Relaxed point defects in WAs2O7 (P21)

Each is one defect in a periodic cell, named by the atoms that it adds and removes. Nearby atoms may have rearranged, and its site needn't be the most stable one. Unless it was free, the lattice is the bulk crystal's, which may come from another functional.

One O vacancy (As16O55W8), relaxed in r2SCAN+U:
79
Lattice="0.573 -8.7606 -7.1286 -0.573 -8.7606 7.1286 -8.1005 0 -21.3826" pbc="T T T"
W -7.333 -8.751 -26.502
O -7.2 -5.846 -22.897
O -7.612 -11.994 -22.325
O -7.613 -3.191 -22.324
As -5.435 -10.776 -20.821
O -6.476 -9.345 -20.371
O -6.077 -11.925 -19.645
W -7.949 -8.638 -19.469
O -6.659 -16.226 -18.547
O -6.696 -7.596 -18.411
As -6.521 -2.876 -18.112
As -6.61 -11.386 -18.019
O -7.035 -1.315 -17.917
O -4.173 -8.443 -17.809
O -7.683 -4.051 -17.795
O -7.672 -12.755 -17.748
O -4.873 -5.697 -17.737
As -5.323 -7.265 -17.475
O -5.222 -11.858 -17.064
O -5.787 -16.335 -15.879
O -5.743 -7.567 -15.838
O -7.77 -5.866 -15.8
O -5.34 -13.728 -15.09
O -5.362 -4.944 -15.12
As -6.405 -15.082 -14.707
As -6.421 -6.304 -14.7
As -6.018 -10.721 -13.776
O -7.075 -9.351 -13.391
O -2.19 -9.361 -13.417
O -4.29 -7.601 -13.286
O -4.665 -10.246 -12.691
O -4.615 -1.497 -12.674
O -6.663 -11.964 -12.616
W -3.595 -8.773 -12.254
O -2.331 -7.454 -11.47
As -2.15 -11.622 -10.974
O -2.682 -10.06 -10.809
O -3.347 -12.779 -10.695
O -4.747 -8.419 -10.694
O -3.354 -4.007 -10.698
O -5.405 -5.692 -10.582
As -5.925 -7.245 -10.381
O -5.768 -11.835 -9.966
W -4.563 -4.324 -9.152
W -4.528 -13.123 -9.139
O -1.475 -7.603 -8.785
O -3.47 -14.608 -8.716
O -3.454 -5.839 -8.736
O -3.823 -11.967 -8.099
O -3.811 -3.21 -8.086
As -2.107 -15.057 -7.624
As -2.162 -6.332 -7.639
As -1.643 -10.714 -6.658
O -2.726 -9.346 -6.278
O -4.847 -7.61 -6.15
O 0.08 -7.587 -6.164
O -0.311 -10.225 -5.566
O -2.291 -11.953 -5.494
O -2.254 -3.181 -5.473
W -4.121 -8.777 -5.131
O -2.907 -7.445 -4.31
As -2.724 -11.628 -3.861
O -3.212 -10.055 -3.668
O -0.418 -8.405 -3.575
O -1.055 -14.478 -3.465
O -1.061 -5.684 -3.464
As -1.621 -16.021 -3.278
As -1.599 -7.237 -3.272
O -1.423 -11.855 -2.822
O -1.428 -3.045 -2.803
W -0.196 -13.165 -1.984
W -0.147 -4.372 -2.011
O -2.045 -7.567 -1.645
O -1.604 -13.758 -0.87
O -1.615 -4.959 -0.89
As -2.262 -10.707 0.458
O -0.444 -7.454 0.86
O -0.875 -10.132 1.506
O -1.005 -8.425 3.488
